Relaxed structures from a DFT study of a single Cu adatom on Ta(110) with Al in a quarter of its top layer

They can include metastable forms and reference structures, such as a clean host or a free molecule. Learned potentials proposed many of the starting structures, and made any amorphous part.

A clean slab (Al4Ta60), relaxed in r2SCAN+rVV10 with the first 32 atoms held:
64
Lattice="11.4114 0 0 -3.8038 10.7588 0 0 0 22.5" pbc="T T F"
Ta 0 0 2
Ta 2.853 0 2
Ta 5.706 0 2
Ta 8.559 0 2
Ta -0.951 2.69 2
Ta 1.902 2.69 2
Ta 4.755 2.69 2
Ta 7.608 2.69 2
Ta -1.902 5.38 2
Ta 0.951 5.379 2
Ta 3.804 5.38 2
Ta 6.657 5.379 2
Ta -2.853 8.069 2
Ta 0 8.069 2
Ta 2.853 8.069 2
Ta 5.706 8.069 2
Ta 0.951 1.345 4.329
Ta 3.804 1.345 4.329
Ta 6.657 1.345 4.329
Ta 9.51 1.345 4.329
Ta 0 4.035 4.329
Ta 2.853 4.035 4.329
Ta 5.706 4.035 4.329
Ta 8.559 4.035 4.329
Ta -0.951 6.724 4.329
Ta 1.902 6.724 4.329
Ta 4.755 6.724 4.329
Ta 7.608 6.724 4.329
Ta -1.902 9.414 4.329
Ta 0.951 9.414 4.329
Ta 3.804 9.414 4.329
Ta 6.657 9.414 4.329
Ta 2.843 0.007 6.631
Ta 8.549 0.007 6.631
Ta -0.941 2.683 6.631
Ta 4.765 2.683 6.631
Ta 0.941 5.386 6.631
Ta 6.647 5.386 6.631
Ta -2.843 8.062 6.631
Ta 2.863 8.062 6.631
Ta 1.934 2.735 6.65
Ta 7.64 2.735 6.65
Ta 3.772 5.334 6.65
Ta 9.477 5.334 6.65
Ta 0.032 8.115 6.65
Ta 5.738 8.115 6.65
Ta 1.87 10.713 6.65
Ta 7.575 10.713 6.65
Ta 3.804 1.345 8.798
Ta 9.51 1.345 8.798
Ta 0 4.035 8.798
Ta 5.706 4.035 8.798
Ta 1.902 6.724 8.798
Ta 7.608 6.724 8.798
Ta -1.902 9.414 8.798
Ta 3.804 9.414 8.798
Ta 2.853 4.035 8.948
Ta 8.559 4.035 8.948
Ta 0.951 9.414 8.948
Ta 6.657 9.414 8.948
Al 0.951 1.345 8.96
Al 6.657 1.345 8.96
Al -0.951 6.724 8.96
Al 4.755 6.724 8.96

A clean slab (Al4Ta60), relaxed in PBEsol with the first 32 atoms held:
64
Lattice="11.3674 0 0 -3.7891 10.7173 0 0 0 22.4132" pbc="T T F"
Ta 0 0 1.992
Ta 2.842 0 1.992
Ta 5.684 0 1.992
Ta 8.526 0 1.992
Ta -0.947 2.679 1.992
Ta 1.895 2.679 1.992
Ta 4.736 2.679 1.992
Ta 7.578 2.679 1.992
Ta -1.895 5.359 1.992
Ta 0.947 5.359 1.992
Ta 3.789 5.359 1.992
Ta 6.631 5.359 1.992
Ta -2.842 8.038 1.992
Ta 0 8.038 1.992
Ta 2.842 8.038 1.992
Ta 5.684 8.038 1.992
Ta 0.947 1.34 4.313
Ta 3.789 1.34 4.313
Ta 6.631 1.34 4.313
Ta 9.473 1.34 4.313
Ta 0 4.019 4.313
Ta 2.842 4.019 4.313
Ta 5.684 4.019 4.313
Ta 8.525 4.019 4.313
Ta -0.947 6.698 4.313
Ta 1.895 6.698 4.313
Ta 4.736 6.698 4.313
Ta 7.578 6.698 4.313
Ta -1.895 9.378 4.313
Ta 0.947 9.378 4.313
Ta 3.789 9.378 4.313
Ta 6.631 9.378 4.313
Ta 2.83 0.008 6.608
Ta 8.514 0.008 6.608
Ta -0.935 2.671 6.608
Ta 1.925 2.722 6.619
Ta 4.748 2.671 6.608
Ta 7.609 2.722 6.619
Ta 3.759 5.316 6.619
Ta 9.442 5.316 6.619
Ta 0.936 5.367 6.608
Ta 6.619 5.367 6.608
Ta -2.83 8.03 6.608
Ta 2.854 8.03 6.608
Ta 0.03 8.081 6.619
Ta 5.714 8.081 6.619
Ta 1.864 10.674 6.619
Ta 7.548 10.674 6.619
Ta 3.789 1.34 8.762
Ta 9.473 1.34 8.762
Ta 0 4.019 8.762
Ta 5.684 4.019 8.762
Ta 1.895 6.698 8.762
Ta 7.578 6.698 8.762
Ta -1.895 9.378 8.762
Ta 3.789 9.378 8.762
Al 0.947 1.34 8.925
Al 6.631 1.34 8.925
Ta 2.842 4.019 8.896
Ta 8.525 4.019 8.896
Al -0.947 6.698 8.925
Al 4.736 6.698 8.925
Ta 0.947 9.378 8.896
Ta 6.631 9.378 8.896

A clean slab (Al4Ta60), relaxed in RPBE with the first 32 atoms held:
64
Lattice="11.5673 0 0 -3.8558 10.9058 0 0 0 22.8073" pbc="T T F"
Ta 0 0 2.027
Ta 2.892 0 2.027
Ta 5.784 0 2.027
Ta 8.675 0 2.027
Ta -0.964 2.727 2.027
Ta 1.928 2.727 2.027
Ta 4.82 2.727 2.027
Ta 7.712 2.727 2.027
Ta -1.928 5.453 2.027
Ta 0.964 5.453 2.027
Ta 3.856 5.453 2.027
Ta 6.748 5.453 2.027
Ta -2.892 8.179 2.027
Ta 0 8.179 2.027
Ta 2.892 8.179 2.027
Ta 5.784 8.179 2.027
Ta 0.964 1.363 4.388
Ta 3.856 1.363 4.388
Ta 6.748 1.363 4.388
Ta 9.639 1.363 4.388
Ta 0 4.09 4.388
Ta 2.892 4.09 4.388
Ta 5.784 4.09 4.388
Ta 8.675 4.09 4.388
Ta -0.964 6.816 4.388
Ta 1.928 6.816 4.388
Ta 4.82 6.816 4.388
Ta 7.712 6.816 4.388
Ta -1.928 9.543 4.388
Ta 0.964 9.543 4.388
Ta 3.856 9.543 4.388
Ta 6.748 9.543 4.388
Ta 2.879 0.009 6.726
Ta 8.663 0.009 6.726
Ta -0.951 2.718 6.726
Ta 4.832 2.718 6.726
Ta 1.962 2.775 6.738
Ta 7.746 2.775 6.738
Ta 3.822 5.405 6.738
Ta 9.606 5.405 6.738
Ta 0.951 5.462 6.726
Ta 6.735 5.462 6.726
Ta -2.879 8.171 6.726
Ta 0.034 8.227 6.738
Ta 2.904 8.171 6.726
Ta 5.818 8.227 6.738
Ta 1.894 10.858 6.738
Ta 7.678 10.858 6.738
Ta 3.856 1.363 8.915
Ta 9.639 1.363 8.915
Ta 0 4.09 8.915
Ta 5.784 4.09 8.915
Ta 1.928 6.816 8.915
Ta 7.712 6.816 8.915
Ta -1.928 9.543 8.915
Ta 3.856 9.543 8.915
Al 0.964 1.363 9.067
Al 6.748 1.363 9.067
Ta 2.892 4.09 9.053
Ta 8.675 4.09 9.053
Al -0.964 6.816 9.067
Al 4.82 6.816 9.067
Ta 0.964 9.543 9.053
Ta 6.748 9.543 9.053
